Relaxed point defects in Hf2TeSe3 (C2/m)

Each is one defect in a periodic cell, named by the atoms that it adds and removes. Nearby atoms may have rearranged, and its site needn't be the most stable one. Unless it was free, the lattice is the bulk crystal's, which may come from another functional.

One Se vacancy (Hf16Se23Te8, charge +2), loosely relaxed in r2SCAN+rVV10:
47
Lattice="6.5818 -7.6094 -6.417 -6.5818 -7.6094 6.417 -6.6011 -7.6094 -6.4361" pbc="T T T"
Te -1.021 -15.15 -11.09
Te 1.079 -11.453 -8.236
Se -2.095 -9.691 -8.069
Se -2.115 -16.979 -8.046
Se -2.186 -13.286 -7.936
Se 4.379 -9.465 -7.926
Hf -3.116 -7.911 -6.664
Hf -3.163 -18.729 -6.61
Hf -3.283 -15.145 -6.393
Hf 0.016 -13.333 -6.371
Hf -3.353 -11.484 -6.404
Hf 0.074 -9.518 -6.389
Hf 3.172 -7.657 -6.383
Se -4.363 -9.437 -4.958
Se -7.738 -19.088 -4.937
Se -4.384 -17.107 -4.931
Se -4.434 -13.328 -4.858
Se -7.687 -11.4 -4.902
Se -1.191 -7.665 -4.937
Se -1.129 -15.224 -4.846
Se 2.212 -9.528 -4.828
Te -7.666 -15.239 -4.603
Te -1.089 -11.428 -4.58
Te -5.551 -11.43 -1.807
Te 1.092 -7.627 -1.805
Se -2.391 -13.316 -1.635
Se -5.485 -15.235 -1.532
Se -2.213 -9.484 -1.504
Se -5.48 -7.626 -1.514
Se -2.207 -5.733 -1.527
Se 1.134 -3.824 -1.538
Se -8.883 -13.296 -1.419
Se 1.158 -11.498 -1.43
Hf -0.349 -13.278 -0.224
Hf -6.611 -13.35 0.025
Hf -3.37 -11.364 0.031
Hf -0.019 -9.563 0.002
Hf -3.305 -7.595 0.021
Hf -0.007 -5.663 -0.015
Hf -3.22 -3.821 0.014
Hf 0.007 -1.926 -0.035
Hf -6.526 -9.397 0.066
Se -4.424 -13.291 1.541
Se -4.368 -5.664 1.545
Se -4.399 -9.519 1.601
Te -7.777 -11.452 1.811
Te -5.468 -7.562 4.624

One Te vacancy (Hf16Se24Te7, charge +2), loosely relaxed in r2SCAN+rVV10:
47
Lattice="6.5818 -7.6094 -6.417 -6.5818 -7.6094 6.417 -6.6011 -7.6094 -6.4361" pbc="T T T"
Te 1.091 -11.406 -8.241
Se -2.199 -17.144 -7.948
Se -2.199 -13.295 -7.946
Se -2.212 -9.55 -7.931
Se 4.428 -9.416 -7.875
Hf -3.268 -18.961 -6.388
Hf -6.621 -17.101 -6.394
Hf -3.245 -15.226 -6.387
Hf 0.031 -13.355 -6.42
Hf -6.622 -13.339 -6.394
Hf -3.269 -11.49 -6.387
Hf -0.09 -9.506 -6.399
Hf -3.314 -7.615 -6.419
Se -7.659 -19.101 -4.926
Se -4.399 -17.089 -4.881
Se -1.08 -15.223 -4.876
Se -4.399 -13.352 -4.881
Se -7.659 -11.342 -4.925
Se -4.513 -9.478 -4.938
Se 2.216 -9.465 -4.915
Se -1.161 -7.614 -4.884
Te -7.737 -15.22 -4.563
Te -1.1 -11.417 -4.548
Te -5.491 -11.431 -1.823
Te 1.11 -7.614 -1.799
Se -5.614 -15.224 -1.626
Se 1.183 -11.288 -1.631
Se -5.488 -7.614 -1.559
Se 1.183 -3.934 -1.63
Se -2.154 -13.415 -1.459
Se -8.793 -13.279 -1.513
Se -2.175 -9.504 -1.515
Se -2.176 -5.718 -1.514
Hf -3.6 -15.224 -0.171
Hf 0.155 -13.044 -0.214
Hf 0.155 -2.178 -0.212
Hf -6.669 -13.307 0.016
Hf -3.263 -11.454 -0.002
Hf -6.553 -9.458 -0.003
Hf -3.317 -7.615 -0.04
Hf -3.264 -3.774 -0.002
Se -11.094 -13.351 1.477
Se -4.367 -13.365 1.501
Se -4.383 -9.552 1.513
Se -4.383 -5.668 1.513
Te -7.683 -11.419 1.87
Te -5.52 -7.613 4.593

One Hf vacancy (Hf15Se24Te8, charge -4), loosely relaxed in r2SCAN+rVV10:
47
Lattice="6.5818 -7.6094 -6.417 -6.5818 -7.6094 6.417 -6.6011 -7.6094 -6.4361" pbc="T T T"
Te -1.116 -15.192 -11.069
Te 1.097 -11.405 -8.256
Se 4.388 -9.483 -7.959
Se -2.195 -17.138 -7.941
Se -2.196 -13.293 -7.948
Se -2.189 -9.571 -7.933
Hf -3.293 -15.254 -6.468
Hf -3.431 -19.096 -6.43
Hf -0.008 -13.43 -6.431
Hf -3.344 -11.386 -6.439
Hf -0.008 -9.501 -6.431
Se -7.759 -18.985 -4.9
Se -4.408 -17.097 -4.909
Se -1.13 -15.207 -4.911
Se -4.4 -13.358 -4.933
Se -7.707 -11.4 -4.929
Se 2.174 -9.571 -4.928
Se -4.403 -9.483 -4.905
Se -1.109 -7.6 -4.908
Te -7.673 -15.211 -4.631
Te -1.116 -11.402 -4.607
Te -5.515 -11.4 -1.847
Te 1.076 -7.604 -1.815
Se -8.768 -13.294 -1.554
Se -2.328 -13.342 -1.566
Se -5.489 -15.208 -1.538
Se 1.161 -11.374 -1.545
Se -2.191 -9.487 -1.541
Se -5.467 -7.596 -1.534
Se -2.199 -5.748 -1.513
Se 1.109 -3.79 -1.519
Hf -9.969 -15.136 -0.027
Hf -3.21 -15.138 -0.003
Hf -6.589 -13.436 -0.015
Hf -3.164 -11.484 -0.016
Hf 0.001 -9.722 -0.005
Hf -6.591 -9.596 -0.015
Hf -3.303 -7.646 0.022
Hf 0.001 -5.656 -0.006
Hf -3.254 -3.774 -0.008
Hf 0.002 -1.799 -0.005
Se -10.851 -13.343 1.537
Se -4.41 -13.294 1.522
Se -4.404 -9.529 1.494
Se -4.402 -5.684 1.5
Te -7.663 -11.4 1.818
Te -5.482 -7.584 4.621

One interstitial Se atom (Hf16Se25Te8, charge -2), relaxed in r2SCAN+rVV10:
49
Lattice="6.5818 -7.6094 -6.417 -6.5818 -7.6094 6.417 -6.6011 -7.6094 -6.4361" pbc="T T T"
Te -1.128 -15.231 -11.055
Te 1.035 -11.363 -8.158
Se -2.225 -17.162 -7.957
Se 4.317 -9.482 -7.958
Se -2.196 -13.281 -7.875
Se -2.181 -9.54 -7.913
Hf -6.624 -20.913 -6.408
Hf -3.243 -15.203 -6.379
Hf -3.335 -11.434 -6.437
Hf 3.279 -11.403 -6.423
Hf 3.211 -7.598 -6.378
Hf -0.053 -9.492 -6.333
Hf -6.469 -17.268 -6.094
Hf -0.033 -13.329 -6.133
Se -4.495 -9.504 -5.054
Se -7.811 -19.074 -4.87
Se -1.051 -15.323 -4.873
Se -4.425 -13.357 -4.894
Se -7.708 -11.402 -4.941
Se -4.415 -5.762 -4.854
Se 2.209 -9.57 -4.844
Se -1.22 -7.677 -4.759
Se -4.227 -17.098 -4.736
Te -7.783 -15.168 -4.625
Te -1.212 -11.33 -4.472
Se -4.366 -9.443 -1.986
Te -5.796 -11.903 -1.839
Te 1.196 -7.604 -1.742
Se -5.735 -7.119 -1.595
Se -2.181 -5.713 -1.593
Se 1.114 -3.842 -1.577
Se -2.186 -13.383 -1.531
Se -8.831 -13.315 -1.454
Se -5.533 -15.255 -1.43
Se 1.167 -11.387 -1.402
Se -1.647 -9.451 -1.449
Hf -3.328 -11.252 -0.328
Hf -6.458 -9.438 -0.309
Hf -3.381 -7.676 -0.27
Hf -0.025 -2.018 -0.104
Hf -9.86 -15.17 -0.003
Hf -0.032 -5.743 -0.013
Hf -9.847 -11.414 0.077
Hf -6.587 -13.43 0.269
Se -4.37 -9.543 1.435
Se -4.322 -13.231 1.521
Se -4.316 -5.74 1.514
Te -7.587 -11.3 1.814
Te -5.49 -7.567 4.595

One interstitial Te atom (Hf16Se24Te9, charge -2), loosely relaxed in r2SCAN+rVV10:
49
Lattice="6.5818 -7.6094 -6.417 -6.5818 -7.6094 6.417 -6.6011 -7.6094 -6.4361" pbc="T T T"
Te -1.192 -15.172 -11.102
Te 1.218 -11.506 -8.344
Se -2.283 -17.194 -7.968
Se -2.235 -13.27 -7.997
Se -2.294 -9.51 -7.967
Se 4.388 -9.511 -7.905
Hf 0.002 -9.512 -6.726
Hf -3.226 -15.238 -6.477
Hf 0.029 -13.342 -6.495
Hf -6.575 -17.192 -6.436
Hf -3.312 -11.434 -6.416
Hf -6.577 -9.538 -6.372
Hf 3.233 -7.617 -6.429
Hf 3.293 -11.357 -6.312
Hf -6.551 -13.269 -6.225
Hf -3.237 -7.572 -6.24
Se -7.768 -19.05 -5.001
Se -1.079 -15.19 -4.995
Se -4.405 -17.078 -4.893
Se 2.149 -9.507 -4.914
Se -4.299 -13.36 -4.847
Se -7.707 -11.348 -4.792
Se -4.409 -9.509 -4.838
Se -0.893 -8.155 -4.838
Te -1.066 -11.463 -4.688
Te -7.676 -15.276 -4.535
Te -2.191 -5.806 -4.223
Te -5.578 -11.523 -1.816
Te 1.057 -7.549 -1.753
Se -2.382 -13.346 -1.676
Se -5.348 -7.523 -1.655
Se -5.517 -15.133 -1.571
Se 1.181 -11.356 -1.559
Se -8.815 -13.301 -1.45
Se -2.2 -9.455 -1.534
Se 1.078 -3.828 -1.447
Se -2.128 -5.715 -1.184
Hf -0.112 -13.259 -0.343
Hf -6.575 -9.393 -0.296
Hf -3.293 -11.411 -0.073
Hf -3.342 -7.663 0.099
Hf -6.667 -13.407 0.22
Hf -9.857 -11.538 0.258
Se -11.524 -13.354 1.428
Se -4.398 -13.29 1.547
Se -4.388 -9.553 1.479
Se -4.457 -5.689 1.551
Te -7.393 -10.892 1.823
Te -5.441 -7.684 4.59

One interstitial Hf atom (Hf17Se24Te8, charge +4), loosely relaxed in r2SCAN+rVV10:
49
Lattice="6.5818 -7.6094 -6.417 -6.5818 -7.6094 6.417 -6.6011 -7.6094 -6.4361" pbc="T T T"
Te -1.167 -15.227 -10.972
Te 1.137 -11.403 -8.255
Se -2.192 -17.162 -7.932
Se -2.188 -13.29 -7.919
Se -2.188 -9.527 -7.893
Se 4.393 -9.488 -7.926
Hf -3.467 -19.035 -6.482
Hf -3.145 -15.237 -6.351
Hf 0.054 -13.319 -6.423
Hf -3.21 -11.441 -6.358
Hf 3.286 -11.368 -6.361
Hf -6.626 -9.496 -6.36
Hf 0.009 -9.488 -6.433
Hf 3.281 -7.674 -6.435
Hf -6.66 -17.234 -6.301
Hf -6.548 -13.265 -6.186
Se -4.419 -17.086 -4.904
Se -1.027 -15.222 -4.869
Se -4.421 -9.501 -4.913
Se 2.183 -9.533 -4.863
Se -7.776 -19.082 -4.835
Se -4.34 -13.359 -4.839
Se -7.701 -11.413 -4.841
Se -1.108 -7.547 -4.84
Te -7.706 -15.254 -4.528
Te -1.061 -11.406 -4.547
Hf -0.002 -5.704 -3.187
Te -5.484 -11.395 -1.882
Te 1.171 -7.744 -1.725
Se -8.853 -13.285 -1.564
Se -5.414 -7.558 -1.577
Se -5.495 -15.232 -1.547
Se -2.24 -13.354 -1.486
Se 1.017 -11.436 -1.527
Se -2.172 -9.474 -1.499
Se -2.1 -5.744 -1.508
Se 1.101 -3.882 -1.533
Hf -6.646 -13.333 -0.215
Hf -6.534 -9.369 -0.12
Hf -9.983 -15.217 -0.032
Hf -0.065 -13.283 0.036
Hf -3.286 -11.375 -0.033
Hf -3.306 -7.669 0.061
Se -11.004 -13.338 1.516
Se -4.492 -13.268 1.544
Se -4.424 -9.549 1.521
Se -4.351 -5.675 1.517
Te -7.764 -11.293 1.747
Te -5.529 -7.647 4.588

Hf in place of one Se atom (Hf17Se23Te8, charge +2), loosely relaxed in r2SCAN+rVV10:
48
Lattice="6.5818 -7.6094 -6.417 -6.5818 -7.6094 6.417 -6.6011 -7.6094 -6.4361" pbc="T T T"
Te -1.049 -15.19 -11.03
Te 1.052 -11.341 -8.379
Se -2.209 -17.138 -7.991
Se -2.207 -13.308 -7.996
Se -2.2 -9.488 -7.97
Se 4.404 -9.478 -7.96
Hf -3.298 -18.949 -6.476
Hf -0.005 -13.375 -6.488
Hf -3.276 -11.401 -6.459
Hf -6.568 -9.542 -6.456
Hf -3.235 -15.207 -6.432
Hf -6.441 -13.299 -6.421
Hf -0.057 -9.432 -6.391
Hf -3.264 -7.633 -6.448
Se -7.724 -11.446 -4.971
Se -7.716 -19.052 -4.892
Se -4.422 -17.109 -4.916
Se -1.115 -15.196 -4.916
Se -4.376 -13.316 -4.883
Se -4.406 -9.469 -4.892
Se 2.172 -9.55 -4.91
Se -1.173 -7.589 -4.853
Te -7.687 -15.177 -4.619
Te -1.057 -11.436 -4.624
Hf -4.308 -5.904 -3.122
Te -5.517 -11.427 -1.825
Te 1.085 -7.625 -1.815
Se -5.435 -7.685 -1.671
Se -5.494 -15.206 -1.58
Se -2.214 -5.761 -1.646
Se 1.144 -3.804 -1.555
Se -8.832 -13.301 -1.488
Se -2.233 -13.33 -1.55
Se 1.122 -11.452 -1.489
Se -2.199 -9.521 -1.52
Hf -0.138 -13.287 -0.07
Hf -3.4 -15.216 -0.027
Hf -6.596 -13.355 -0.005
Hf -3.313 -11.407 0.008
Hf -0.008 -9.58 0.005
Hf -6.637 -9.509 0.002
Hf -3.231 -3.731 -0.013
Hf -3.296 -7.681 0.072
Se -4.395 -5.673 1.412
Se -4.413 -13.317 1.531
Se -4.461 -9.539 1.523
Te -7.745 -11.455 1.85
Te -5.478 -7.581 4.62

Hf in place of one Se atom (Hf17Se23Te8, charge +4), loosely relaxed in r2SCAN+rVV10:
48
Lattice="6.5818 -7.6094 -6.417 -6.5818 -7.6094 6.417 -6.6011 -7.6094 -6.4361" pbc="T T T"
Te -1.133 -15.218 -11.019
Te 1.077 -11.405 -8.266
Se -2.201 -9.505 -7.953
Se 4.413 -9.494 -7.971
Se -2.189 -17.132 -7.945
Se -2.188 -13.305 -7.944
Hf -3.324 -19.042 -6.451
Hf -3.324 -11.395 -6.451
Hf -0.02 -9.508 -6.504
Hf -6.609 -20.909 -6.418
Hf -6.557 -17.201 -6.418
Hf -3.116 -15.219 -6.361
Hf 0.006 -13.327 -6.426
Hf -6.556 -13.235 -6.417
Hf 3.271 -11.298 -6.385
Hf -6.608 -9.528 -6.417
Se -7.737 -19.002 -4.929
Se -4.419 -17.074 -4.948
Se -4.418 -13.363 -4.948
Se -7.737 -11.434 -4.927
Se -4.357 -9.461 -4.885
Se 2.155 -9.491 -4.914
Se -1.081 -15.219 -4.829
Te -7.676 -15.219 -4.673
Te -1.111 -11.334 -4.576
Hf -1.374 -7.607 -3.167
Te 1.103 -7.608 -1.978
Te -5.505 -11.423 -1.85
Se -2.169 -13.334 -1.555
Se -2.232 -9.471 -1.635
Se -2.232 -5.745 -1.633
Se -5.539 -15.219 -1.536
Se -8.783 -13.322 -1.537
Se 1.113 -11.423 -1.538
Se -5.505 -7.609 -1.522
Se 1.113 -3.795 -1.538
Hf -9.928 -15.219 -0.066
Hf -3.313 -15.219 -0.074
Hf -6.603 -13.32 -0.087
Hf -3.311 -11.53 0.031
Hf -6.575 -9.5 -0.01
Hf -3.394 -7.609 0.088
Se -10.939 -13.366 1.532
Se -4.426 -13.335 1.502
Se -4.364 -9.564 1.498
Se -4.364 -5.654 1.499
Te -7.693 -11.494 1.84
Te -5.497 -7.609 4.581

Hf in place of one Se atom (Hf17Se23Te8, charge +6), relaxed in r2SCAN+rVV10:
48
Lattice="6.5818 -7.6094 -6.417 -6.5818 -7.6094 6.417 -6.6011 -7.6094 -6.4361" pbc="T T T"
Te -1.139 -15.218 -11.009
Te 1.209 -11.558 -8.353
Se -2.157 -17.118 -7.947
Se -2.157 -13.319 -7.947
Se 4.4 -9.533 -7.95
Hf 0.104 -9.684 -6.752
Hf -3.333 -19.053 -6.526
Hf -3.333 -11.384 -6.526
Hf -3.141 -15.219 -6.382
Hf -0.008 -13.358 -6.375
Hf -6.527 -17.219 -6.337
Hf -6.526 -13.217 -6.336
Hf 3.3 -11.299 -6.284
Se -4.293 -9.384 -4.991
Se -4.365 -17.103 -4.937
Se -4.364 -13.334 -4.937
Se 2.093 -9.48 -4.949
Se -7.707 -19.022 -4.846
Se -1.112 -15.219 -4.816
Se -7.707 -11.414 -4.845
Te -1.098 -11.207 -4.659
Te -7.639 -15.219 -4.61
Hf -1.536 -7.607 -2.846
Te 1.028 -7.608 -1.969
Te -5.373 -11.27 -1.937
Se -8.748 -17.103 -1.615
Se -5.529 -15.219 -1.586
Se -8.748 -13.334 -1.615
Se -2.182 -13.294 -1.533
Se 1.073 -11.411 -1.539
Se -2.268 -9.511 -1.483
Se -5.461 -7.609 -1.457
Se -2.268 -5.706 -1.482
Se 1.073 -3.807 -1.539
Hf -10.109 -15.219 -0.364
Hf -6.478 -13.144 -0.335
Hf -3.303 -15.218 -0.076
Hf -0.043 -13.276 0.035
Hf -6.59 -9.469 0.041
Hf -0.043 -1.941 0.036
Hf -3.282 -11.527 0.132
Hf -3.426 -7.609 0.278
Se -10.875 -13.444 1.426
Se -4.489 -13.347 1.467
Se -4.402 -9.595 1.601
Se -4.402 -5.624 1.602
Te -7.679 -11.621 1.758
Te -5.677 -7.609 4.474

Hf in place of one Se atom (Hf17Se23Te8, charge -2), loosely relaxed in r2SCAN+rVV10:
48
Lattice="6.5818 -7.6094 -6.417 -6.5818 -7.6094 6.417 -6.6011 -7.6094 -6.4361" pbc="T T T"
Te -1.08 -15.207 -11.064
Te 1.028 -11.304 -8.447
Se -2.229 -13.297 -8.05
Se -2.204 -17.128 -7.997
Se -2.215 -9.514 -7.97
Hf 0.07 -13.366 -6.602
Hf -3.244 -15.164 -6.461
Hf -3.334 -11.46 -6.454
Hf 0.002 -9.54 -6.451
Hf -3.26 -18.905 -6.443
Hf -3.233 -7.688 -6.426
Hf 3.186 -7.666 -6.449
Se -7.76 -11.425 -4.965
Se -7.733 -19.01 -4.898
Se -4.416 -17.071 -4.918
Se -1.085 -15.159 -4.929
Se -4.431 -13.322 -4.927
Se 2.226 -9.57 -4.934
Se -4.434 -9.501 -4.898
Se -1.127 -7.635 -4.853
Te -7.736 -15.193 -4.693
Te -1.066 -11.471 -4.687
Hf -4.276 -5.894 -3.063
Te -5.526 -11.449 -1.839
Se -5.518 -7.715 -1.79
Te 1.121 -7.637 -1.845
Se -2.094 -5.737 -1.749
Se -2.192 -17.08 -1.603
Se -5.502 -15.205 -1.589
Se -2.191 -9.539 -1.606
Se 1.127 -3.792 -1.606
Se -2.211 -13.333 -1.544
Se 1.135 -11.445 -1.465
Se -8.831 -13.304 -1.442
Hf -3.302 -3.863 -0.175
Hf -3.351 -7.575 -0.148
Hf -0.052 -5.676 -0.073
Hf -6.574 -13.374 0.009
Hf -0.137 -13.258 -0.039
Hf -3.329 -11.354 -0.036
Hf -0.026 -9.523 -0.031
Hf -6.54 -9.361 -0.04
Hf -0.016 -2.004 -0.049
Se -4.385 -5.697 1.395
Se -4.393 -13.303 1.507
Se -4.39 -9.483 1.497
Te -7.695 -11.405 1.808
Te -5.478 -7.567 4.666

Hf in place of one Se atom (Hf17Se23Te8, charge +5, atomic moments summing to 0.5 μB), loosely relaxed in r2SCAN+rVV10:
48
Lattice="6.5818 -7.6094 -6.417 -6.5818 -7.6094 6.417 -6.6011 -7.6094 -6.4361" pbc="T T T"
Te -1.134 -15.218 -11.016
Te 1.137 -11.475 -8.316
Se -2.178 -17.123 -7.951
Se -2.178 -13.314 -7.951
Se -2.181 -9.492 -7.975
Se 4.405 -9.509 -7.964
Hf 0.049 -9.613 -6.612
Hf -3.33 -19.047 -6.49
Hf -3.331 -11.39 -6.49
Hf -6.543 -17.201 -6.377
Hf -3.127 -15.218 -6.372
Hf -0.006 -13.339 -6.407
Hf -6.543 -13.236 -6.376
Hf 3.289 -11.304 -6.344
Se -7.725 -19.01 -4.893
Se -4.393 -17.087 -4.944
Se -4.393 -13.35 -4.944
Se -7.725 -11.427 -4.893
Se 2.134 -9.493 -4.925
Se -4.337 -9.433 -4.933
Se -1.091 -15.218 -4.829
Te -7.655 -15.219 -4.634
Te -1.107 -11.292 -4.609
Hf -1.432 -7.609 -3.013
Te 1.085 -7.609 -1.975
Te -5.445 -11.353 -1.899
Se -8.762 -13.335 -1.558
Se -2.246 -9.487 -1.567
Se -2.246 -5.731 -1.567
Se -5.541 -15.219 -1.543
Se -2.177 -13.318 -1.547
Se 1.095 -11.411 -1.537
Se -5.48 -7.609 -1.489
Se 1.095 -3.807 -1.537
Hf -10.041 -15.218 -0.205
Hf -6.533 -13.214 -0.195
Hf -3.314 -15.218 -0.075
Hf -0.03 -13.288 0.024
Hf -6.588 -9.488 0.009
Hf -0.03 -1.929 0.024
Hf -3.293 -11.523 0.073
Hf -3.405 -7.609 0.175
Se -10.918 -13.394 1.484
Se -4.448 -13.335 1.492
Se -4.381 -9.576 1.541
Se -4.381 -5.642 1.541
Te -7.688 -11.535 1.808
Te -5.581 -7.609 4.523

Hf in place of one Se atom (Hf17Se23Te8, charge -1, atomic moments summing to 0.6 μB), loosely relaxed in r2SCAN+rVV10:
48
Lattice="6.5818 -7.6094 -6.417 -6.5818 -7.6094 6.417 -6.6011 -7.6094 -6.4361" pbc="T T T"
Te -1.073 -15.205 -11.075
Te 1.049 -11.329 -8.444
Se -2.208 -17.131 -7.999
Se -2.23 -13.297 -8.042
Se -2.205 -9.509 -7.975
Hf 0.041 -13.37 -6.585
Hf -3.233 -15.179 -6.465
Hf -3.327 -11.446 -6.451
Hf -3.268 -18.911 -6.444
Hf -0.028 -9.516 -6.45
Hf -3.244 -7.668 -6.443
Se -7.757 -11.438 -4.965
Se -7.735 -19.022 -4.901
Se -4.416 -17.078 -4.916
Se -1.099 -15.169 -4.918
Se -4.414 -13.329 -4.922
Se 2.206 -9.561 -4.937
Se -4.43 -9.49 -4.903
Se -1.148 -7.631 -4.855
Te -7.728 -15.199 -4.682
Te -1.062 -11.469 -4.677
Hf -4.255 -5.913 -3.103
Te 1.105 -7.631 -1.852
Te -5.536 -11.441 -1.846
Se -5.5 -7.7 -1.776
Se -2.111 -5.724 -1.71
Se -2.193 -17.065 -1.591
Se -5.507 -15.209 -1.596
Se -2.222 -13.332 -1.561
Se -2.189 -9.54 -1.598
Se 1.141 -3.798 -1.6
Se -8.836 -13.294 -1.459
Se 1.142 -11.452 -1.479
Hf -0.15 -13.259 -0.062
Hf -3.336 -7.613 -0.122
Hf -3.271 -3.803 -0.128
Hf 0 -1.988 -0.056
Hf -3.413 -15.25 -0.034
Hf -6.584 -13.366 -0.001
Hf -3.332 -11.369 -0.039
Hf -0.016 -9.543 -0.026
Hf -6.555 -9.37 -0.042
Hf 0.012 -5.69 -0.048
Se -4.383 -5.696 1.371
Se -4.402 -13.302 1.51
Se -4.399 -9.502 1.493
Te -7.703 -11.415 1.813
Te -5.48 -7.566 4.643

Hf in place of one Te atom (Hf17Se24Te7, charge +2), loosely relaxed in r2SCAN+rVV10:
48
Lattice="6.5818 -7.6094 -6.417 -6.5818 -7.6094 6.417 -6.6011 -7.6094 -6.4361" pbc="T T T"
Hf -1.306 -15.218 -9.431
Te 1.127 -11.363 -8.236
Se -2.218 -17.203 -8.107
Se -2.218 -13.234 -8.107
Se -2.197 -9.505 -7.951
Se 4.392 -9.452 -7.895
Hf -3.307 -15.218 -6.53
Hf -3.359 -19.06 -6.438
Hf -6.548 -17.192 -6.442
Hf 0.036 -13.298 -6.431
Hf -6.549 -13.244 -6.442
Hf -3.359 -11.377 -6.438
Hf -0.045 -9.46 -6.406
Hf -3.298 -7.609 -6.414
Hf 3.202 -7.609 -6.409
Se -1.135 -15.218 -5.025
Se -7.693 -19.066 -4.857
Se -4.385 -17.078 -4.949
Se -4.385 -13.359 -4.949
Se -7.693 -11.37 -4.857
Se -4.466 -9.487 -4.889
Se -1.128 -7.609 -4.854
Se 2.217 -9.508 -4.835
Te -7.658 -15.218 -4.578
Te -1.156 -11.439 -4.618
Te -5.454 -11.462 -1.818
Se -5.638 -7.609 -1.796
Te 1.04 -7.608 -1.846
Se 1.094 -11.442 -1.596
Se 1.094 -3.776 -1.596
Se -5.471 -15.218 -1.522
Se -2.19 -13.376 -1.478
Se -8.779 -13.322 -1.534
Se -2.178 -9.512 -1.515
Se -2.178 -5.705 -1.516
Hf -6.627 -13.367 0.011
Hf 0.027 -13.224 -0.029
Hf -3.242 -11.456 0.022
Hf -6.546 -9.529 -0.013
Hf -3.127 -7.609 0.016
Hf -3.242 -3.762 0.021
Hf 0.027 -1.993 -0.029
Se -11.048 -13.34 1.528
Se -4.423 -9.487 1.452
Se -4.423 -5.73 1.452
Se -4.365 -13.32 1.582
Te -7.738 -11.388 1.799
Te -5.513 -7.609 4.619

Hf in place of one Te atom (Hf17Se24Te7, charge +4), loosely relaxed in r2SCAN+rVV10:
48
Lattice="6.5818 -7.6094 -6.417 -6.5818 -7.6094 6.417 -6.6011 -7.6094 -6.4361" pbc="T T T"
Hf -1.174 -15.218 -9.436
Te 1.114 -11.374 -8.233
Se -2.202 -17.11 -8.114
Se -2.203 -13.326 -8.114
Se -2.192 -9.525 -7.965
Se 4.376 -9.454 -7.927
Hf -3.362 -15.219 -6.374
Hf 0.054 -13.28 -6.394
Hf -3.392 -11.286 -6.417
Hf -0.027 -9.461 -6.402
Se -4.368 -17.142 -4.96
Se -1.102 -15.218 -5.003
Se -4.368 -13.295 -4.96
Se -7.692 -19.09 -4.86
Se -7.692 -11.347 -4.86
Se -4.472 -9.45 -4.901
Se -1.135 -7.61 -4.872
Se 2.22 -9.497 -4.846
Te -7.641 -15.218 -4.596
Te -1.151 -11.428 -4.628
Te -5.469 -11.453 -1.816
Te 1.059 -7.608 -1.803
Se -5.562 -7.609 -1.744
Se 1.095 -11.44 -1.577
Se 1.095 -3.778 -1.578
Se -5.489 -15.218 -1.544
Se -2.206 -13.373 -1.509
Se -8.774 -13.302 -1.549
Se -2.192 -9.513 -1.524
Se -2.192 -5.704 -1.523
Hf -0.008 -13.252 -0.071
Hf -0.007 -1.967 -0.071
Hf -9.862 -15.218 -0.033
Hf -3.416 -15.219 -0.034
Hf -6.609 -13.367 0.016
Hf -9.973 -11.541 0
Hf -3.244 -11.465 0.03
Hf -0.002 -9.592 -0.027
Hf -6.529 -9.548 0.023
Hf -3.15 -7.609 0.022
Hf -0.002 -5.625 -0.027
Hf -3.244 -3.751 0.031
Se -11.055 -13.376 1.516
Se -4.406 -9.483 1.474
Se -4.406 -5.734 1.474
Se -4.362 -13.33 1.571
Te -7.733 -11.399 1.789
Te -5.52 -7.61 4.594

Hf in place of one Te atom (Hf17Se24Te7, charge -2), relaxed in r2SCAN+rVV10:
48
Lattice="6.5818 -7.6094 -6.417 -6.5818 -7.6094 6.417 -6.6011 -7.6094 -6.4361" pbc="T T T"
Hf -1.119 -15.218 -9.342
Te 1.111 -11.354 -8.287
Se -2.257 -17.204 -8.207
Se -2.257 -13.232 -8.208
Se -2.197 -9.493 -7.966
Se 4.411 -9.465 -7.854
Hf -3.188 -15.217 -6.595
Hf -0.045 -13.439 -6.614
Hf -3.284 -18.927 -6.486
Hf -3.286 -11.511 -6.486
Hf -6.535 -20.801 -6.433
Hf -6.592 -17.13 -6.443
Hf -6.591 -13.307 -6.444
Hf -6.535 -9.635 -6.434
Hf -0.051 -9.508 -6.434
Hf -3.261 -7.608 -6.408
Hf 3.186 -7.609 -6.407
Se -4.36 -17.07 -4.973
Se -1.105 -15.219 -4.975
Se -4.36 -13.367 -4.971
Se -7.713 -19.038 -4.857
Se -7.713 -11.399 -4.858
Se -4.414 -9.519 -4.904
Se 2.208 -9.518 -4.862
Se -1.109 -7.61 -4.877
Te -7.739 -15.218 -4.66
Te -1.08 -11.472 -4.674
Te -5.472 -11.474 -1.869
Te 1.03 -7.61 -1.857
Se -5.397 -7.609 -1.83
Se -8.777 -13.334 -1.552
Se 1.085 -11.418 -1.567
Se -2.171 -9.535 -1.557
Se -2.171 -5.682 -1.555
Se 1.085 -3.799 -1.568
Se -5.448 -15.219 -1.528
Se -2.171 -13.362 -1.437
Hf -6.626 -9.389 -0.197
Hf -3.424 -7.609 -0.086
Hf -6.633 -13.321 -0.017
Hf -3.279 -11.374 -0.006
Hf -3.28 -3.842 -0.005
Se -10.996 -13.307 1.514
Se -4.456 -9.493 1.453
Se -4.456 -5.725 1.453
Se -4.373 -13.308 1.554
Te -7.66 -11.357 1.743
Te -5.508 -7.609 4.657
